Relaxed structures from a DFT study of Si on Ga's site at the I1 stacking fault on (0001) in GaN (P63mc)

They can include metastable forms and reference structures, such as a clean host or a free molecule. Learned potentials proposed many of the starting structures, and made any amorphous part.

A guest at one site (Ga107N108Si, charge +1), relaxed in r2SCAN:
216
Lattice="9.551 -5.5143 0 0 11.0286 0 -1.5918 0.9191 23.3344" pbc="T T T"
Ga 7.957 -2.757 -0.001
Ga 6.372 -0.003 0.004
Ga 9.55 0.001 -0.001
Ga 7.961 2.757 -0.001
Ga 3.183 5.52 0.004
Ga 6.368 5.515 -0.001
Ga 9.546 5.511 0.004
Ga 1.591 8.27 -0.001
Ga 4.776 8.27 -0.001
N 4.775 -2.755 1.944
N 7.961 -2.758 1.944
N 3.183 0.012 1.918
N 6.368 -0.001 1.945
N 1.602 2.751 1.919
N 4.764 2.751 1.919
N 7.957 2.756 1.944
N 0.002 5.513 1.944
N 3.183 5.515 1.945
N 6.365 5.513 1.944
N 1.592 8.273 1.944
N -0.001 11.028 1.945
Ga 6.367 -3.676 2.593
Ga 1.593 -0.917 2.586
Ga 4.774 -0.917 2.586
Ga 7.961 -0.92 2.593
Ga 0.003 1.837 2.586
Ga 3.183 1.838 2.594
Ga 6.364 1.838 2.586
Ga 1.593 4.593 2.586
Ga 4.773 4.593 2.586
Ga 7.957 4.594 2.593
Ga 0 7.352 2.593
Ga 3.183 7.354 2.593
N 6.367 -3.676 4.539
N 1.594 -0.918 4.533
N 4.772 -0.918 4.533
N 7.959 -0.919 4.539
N 0.003 1.839 4.533
N 3.184 1.838 4.536
N 6.364 1.839 4.533
N 1.592 4.592 4.533
N 4.775 4.592 4.533
N 7.959 4.595 4.539
N 0 7.352 4.539
N 3.183 7.352 4.539
Ga 4.775 -2.756 5.183
Ga 7.96 -2.758 5.183
Ga 0.001 0 5.181
Ga 3.183 0 5.185
Ga 6.366 0.001 5.181
Ga 1.591 2.757 5.185
Ga 4.775 2.757 5.185
Ga 7.958 2.757 5.183
Ga 0 5.513 5.183
Ga 3.183 5.513 5.181
Ga 6.366 5.513 5.183
Ga 1.592 8.272 5.183
N 4.775 -2.757 7.133
N 7.959 -2.758 7.133
N 0 0 7.132
N 3.183 0 7.134
N 6.367 0 7.131
N 1.592 2.757 7.134
N 4.775 2.757 7.134
N 7.958 2.756 7.133
N 0 5.514 7.133
N 3.184 5.514 7.132
N 6.366 5.514 7.133
N 1.591 8.272 7.133
Ga 6.367 -3.677 7.775
Ga 1.591 -0.919 7.776
Ga 4.776 -0.919 7.776
Ga 7.959 -0.919 7.775
Ga 0 1.837 7.776
Ga 3.183 1.838 7.777
Ga 6.367 1.837 7.776
Ga 1.592 4.595 7.776
Ga 4.775 4.595 7.776
Ga 7.959 4.595 7.775
Ga 0 7.352 7.775
Ga 3.183 7.352 7.775
N 1.592 -0.919 9.73
N 4.776 -0.919 9.73
N 7.959 -0.919 9.729
N 0 1.838 9.729
N 3.184 1.838 9.73
N 6.367 1.837 9.73
N 1.592 4.595 9.729
N 4.775 4.595 9.73
N 7.958 4.595 9.729
N 0 7.353 9.729
N 3.183 7.353 9.729
N 6.367 7.352 9.729
Ga 4.775 -2.758 10.366
Ga 7.958 -2.758 10.365
Ga 3.184 -0.001 10.366
Ga 6.367 -0.001 10.367
Ga 1.591 2.757 10.365
Ga 4.776 2.756 10.366
Ga 7.959 2.757 10.366
Ga 0 5.515 10.365
Ga 3.183 5.515 10.365
Ga 6.367 5.514 10.367
Ga 1.592 8.271 10.367
Ga -0.001 11.028 10.365
N 4.775 -2.758 12.326
N 7.958 -2.758 12.324
N 3.184 -0.001 12.324
N 6.367 0 12.327
N 1.591 2.757 12.324
N 4.776 2.756 12.324
N 7.959 2.757 12.326
N 0 5.515 12.324
N 3.183 5.515 12.324
N 6.367 5.514 12.327
N 1.592 8.271 12.327
N -0.001 11.028 12.324
Ga 7.959 -4.595 12.963
Ga 3.184 -1.838 12.963
Ga 6.367 -1.839 12.963
Ga 1.591 0.917 12.958
Ga 4.775 0.919 12.964
Ga 7.96 0.919 12.963
Ga -0.002 3.677 12.958
Ga 3.185 3.677 12.958
Ga 6.367 3.675 12.963
Ga 1.591 6.432 12.963
Ga 4.774 6.433 12.963
Ga -0.001 9.191 12.963
N 7.96 -4.595 14.926
N 3.184 -1.836 14.924
N 6.369 -1.84 14.924
N 1.591 0.917 14.917
N 4.774 0.92 14.926
N 7.961 0.918 14.924
N -0.002 3.677 14.917
N 3.185 3.677 14.917
N 6.365 3.674 14.924
N 1.591 6.431 14.926
N 4.773 6.432 14.924
N -0.001 9.192 14.924
Ga 1.591 2.757 15.531
Ga 4.775 -2.758 15.554
Ga 7.961 -2.756 15.555
Ga 0.002 0.001 15.555
Ga 3.181 0.001 15.555
Ga 6.368 -0.001 15.551
Ga 4.773 2.758 15.555
Ga 7.959 2.757 15.554
Ga 0 5.511 15.555
Ga 3.183 5.511 15.555
Ga 6.366 5.514 15.551
Ga 1.591 8.272 15.551
N 4.775 -2.758 17.516
N 7.97 -2.754 17.525
N 0.008 0.007 17.524
N 3.175 0.007 17.524
N 6.367 0 17.51
N 1.592 2.757 17.49
N 4.764 2.76 17.524
N 7.959 2.757 17.516
N 0.002 5.503 17.525
N 3.181 5.503 17.524
N 6.367 5.514 17.511
N 1.592 8.271 17.51
Ga 3.182 -1.837 18.143
Ga 6.37 -1.838 18.143
Ga 1.591 0.939 18.137
Ga 4.778 0.917 18.142
Ga 7.96 0.916 18.142
Ga 0.017 3.666 18.137
Ga 3.166 3.666 18.137
Ga 6.364 3.676 18.143
Ga 1.591 6.437 18.141
Ga 4.774 6.43 18.143
Ga 7.956 6.431 18.142
Ga 0.001 9.192 18.142
N 3.177 -1.814 20.1
N 6.391 -1.846 20.1
N 4.781 0.915 20.096
N 7.977 0.901 20.1
N 1.591 1.074 20.149
N 0.135 3.598 20.149
N 3.048 3.598 20.149
N 6.342 3.669 20.1
N 1.591 6.44 20.096
N 4.757 6.415 20.1
N 7.953 6.43 20.096
N 0.006 9.215 20.1
Ga 4.775 -2.758 20.737
Ga 7.969 -2.777 20.747
Ga -0.012 0.018 20.747
Ga 3.195 0.018 20.747
Ga 6.376 -0.005 20.742
Ga 4.765 2.738 20.747
Si 1.591 2.757 20.738
Ga 7.959 2.757 20.736
Ga 0.021 5.515 20.747
Ga 3.162 5.515 20.747
Ga 6.358 5.509 20.742
Ga 1.591 8.281 20.742
N 1.592 2.757 22.523
N 4.775 -2.757 22.684
N 7.962 -2.76 22.685
N -0.001 0.004 22.685
N 3.184 0.004 22.685
N 6.368 -0.001 22.688
N 4.772 2.755 22.686
N 7.959 2.757 22.684
N 0.003 5.512 22.685
N 3.18 5.513 22.686
N 6.366 5.513 22.688
N 1.591 8.273 22.688
Ga 1.592 0.912 23.312
Ga -0.006 3.679 23.312
Ga 3.189 3.679 23.312

A guest at one site (Ga107N108Si, charge +1), relaxed in r2SCAN:
216
Lattice="9.551 -5.5143 0 0 11.0286 0 -1.5918 0.9191 23.3344" pbc="T T T"
Ga 4.767 -2.753 0
Ga 7.947 -2.776 0.004
Ga 3.173 0.019 0.004
Ga 1.603 2.739 0.004
Ga 4.784 2.762 0
Ga 7.981 2.756 0.004
Ga 0 5.504 0
Ga 6.377 5.533 0.004
Ga 1.57 8.27 0.004
N 0 0 1.781
N 4.774 -2.757 1.945
N 7.958 -2.761 1.943
N 3.18 0.002 1.943
N 6.367 0 1.941
N 1.592 2.753 1.943
N 4.776 2.758 1.945
N 7.962 2.758 1.943
N 0 5.513 1.945
N 3.183 5.514 1.941
N 6.37 5.516 1.943
N 1.588 8.273 1.943
Ga 6.362 -3.674 2.596
Ga 1.597 -0.923 2.57
Ga 4.777 -0.92 2.591
Ga 7.958 -0.918 2.591
Ga 0 1.845 2.57
Ga 3.188 1.841 2.596
Ga 6.366 1.837 2.591
Ga 1.592 4.597 2.591
Ga 4.774 4.595 2.591
Ga 7.953 4.592 2.57
Ga 0 7.347 2.596
Ga 3.184 7.351 2.591
N 6.366 -3.676 4.537
N 1.581 -0.913 4.511
N 4.773 -0.918 4.536
N 7.959 -0.921 4.536
N 0 1.825 4.511
N 3.185 1.839 4.537
N 6.369 1.839 4.536
N 1.592 4.593 4.536
N 4.777 4.596 4.536
N 7.97 4.601 4.511
N 0 7.351 4.537
N 3.182 7.353 4.536
Ga 4.774 -2.756 5.185
Ga 7.96 -2.76 5.178
Ga 0 0 5.186
Ga 3.181 0 5.178
Ga 6.367 0 5.185
Ga 1.59 2.754 5.178
Ga 4.777 2.758 5.185
Ga 7.961 2.759 5.178
Ga 0 5.512 5.185
Ga 3.183 5.514 5.185
Ga 6.37 5.514 5.178
Ga 1.59 8.274 5.178
N 4.776 -2.758 7.131
N 7.962 -2.759 7.125
N 0 0 7.128
N 3.181 -0.002 7.125
N 6.367 0 7.131
N 1.589 2.755 7.125
N 4.775 2.757 7.131
N 7.959 2.76 7.125
N 0 5.515 7.131
N 3.183 5.514 7.131
N 6.37 5.513 7.125
N 1.592 8.275 7.125
Ga 6.369 -3.677 7.773
Ga 1.592 -0.919 7.778
Ga 4.774 -0.919 7.775
Ga 7.959 -0.92 7.775
Ga 0 1.838 7.777
Ga 3.182 1.837 7.773
Ga 6.368 1.839 7.775
Ga 1.591 4.594 7.775
Ga 4.776 4.595 7.775
Ga 7.959 4.595 7.777
Ga 0 7.354 7.773
Ga 3.183 7.353 7.775
N 6.368 -3.677 9.724
N 1.591 -0.919 9.726
N 4.775 -0.919 9.725
N 7.959 -0.92 9.725
N 0 1.837 9.726
N 3.183 1.838 9.724
N 6.368 1.838 9.725
N 1.592 4.594 9.725
N 4.776 4.596 9.725
N 7.959 4.595 9.726
N 0 7.353 9.724
N 3.183 7.352 9.725
Ga 4.775 -2.757 10.365
Ga 7.959 -2.757 10.367
Ga 0 0 10.368
Ga 3.184 0 10.367
Ga 6.367 0 10.366
Ga 1.592 2.757 10.367
Ga 4.775 2.757 10.365
Ga 7.959 2.757 10.367
Ga 0 5.514 10.365
Ga 3.183 5.514 10.366
Ga 6.367 5.514 10.366
Ga 1.592 8.271 10.367
N 4.775 -2.757 12.321
N 7.959 -2.757 12.322
N 0 0 12.323
N 3.184 0 12.322
N 6.367 0 12.322
N 1.592 2.757 12.322
N 4.775 2.757 12.321
N 7.959 2.756 12.322
N 0 5.515 12.321
N 3.183 5.514 12.322
N 6.367 5.514 12.322
N 1.592 8.271 12.322
Ga 7.959 -4.595 12.962
Ga 3.184 -1.838 12.964
Ga 6.366 -1.838 12.962
Ga 1.592 0.919 12.963
Ga 4.775 0.919 12.963
Ga 7.959 0.919 12.964
Ga 0 3.676 12.962
Ga 3.184 3.676 12.964
Ga 6.367 3.675 12.962
Ga 1.592 6.433 12.963
Ga 4.775 6.434 12.962
Ga 0 9.19 12.963
N 7.959 -4.596 14.919
N 3.183 -1.838 14.922
N 6.366 -1.838 14.918
N 1.592 0.919 14.919
N 4.775 0.919 14.921
N 7.959 0.919 14.922
N 0.001 3.676 14.918
N 3.183 3.676 14.922
N 6.367 3.675 14.918
N 1.591 6.433 14.921
N 4.774 6.434 14.918
N -0.001 9.189 14.919
Ga 7.959 -2.756 15.549
Ga 0.001 -0.001 15.549
Ga 6.366 5.513 15.549
Ga 4.776 -2.758 15.555
Ga 3.183 0 15.555
Ga 6.367 -0.001 15.554
Ga 1.591 2.757 15.555
Ga 4.776 2.757 15.555
Ga 7.959 2.757 15.555
Ga 0 5.513 15.555
Ga 3.184 5.515 15.554
Ga 1.591 8.271 15.555
N 4.777 -2.758 17.517
N 7.959 -2.756 17.509
N 0.001 -0.001 17.509
N 3.182 0.001 17.516
N 6.366 -0.003 17.516
N 1.59 2.756 17.517
N 4.777 2.757 17.516
N 7.959 2.759 17.517
N 0 5.512 17.516
N 3.185 5.516 17.515
N 6.366 5.513 17.509
N 1.589 8.272 17.516
Ga 7.959 -4.596 18.123
Ga 3.183 -1.838 18.143
Ga 6.37 -1.84 18.147
Ga 1.589 0.917 18.147
Ga 4.775 0.919 18.145
Ga 7.959 0.918 18.143
Ga -0.003 3.674 18.147
Ga 3.184 3.676 18.143
Ga 6.367 3.679 18.146
Ga 1.592 6.433 18.145
Ga 4.778 6.432 18.146
Ga -0.001 9.193 18.146
N 7.959 -4.595 20.082
N 3.183 -1.838 20.102
N 6.376 -1.846 20.116
N 1.581 0.915 20.116
N 4.775 0.919 20.108
N 7.959 0.919 20.102
N -0.009 3.668 20.116
N 3.183 3.676 20.102
N 6.369 3.687 20.116
N 1.591 6.433 20.108
N 4.786 6.429 20.116
N -0.003 9.201 20.116
Ga 4.772 -2.756 20.733
Ga 7.959 -2.778 20.729
Ga -0.018 0.01 20.729
Ga 3.181 -0.001 20.734
Ga 6.369 -0.002 20.735
Ga 1.595 2.759 20.734
Ga 4.776 2.759 20.734
Ga 7.959 2.753 20.733
Ga -0.002 5.512 20.734
Ga 3.186 5.513 20.734
Ga 6.385 5.524 20.729
Ga 1.591 8.274 20.734
N 7.959 -2.913 22.741
N 4.769 -2.754 22.688
N 3.159 0.007 22.692
N 6.373 -0.025 22.692
N -0.135 0.078 22.741
N 1.597 2.76 22.688
N 4.794 2.774 22.692
N 7.959 2.75 22.688
N -0.006 5.489 22.692
N 3.208 5.521 22.692
N 6.502 5.592 22.741
N 1.573 8.289 22.692
Si -1.592 0.919 23.33
Ga 4.775 0.919 23.328
Ga 1.591 6.433 23.328
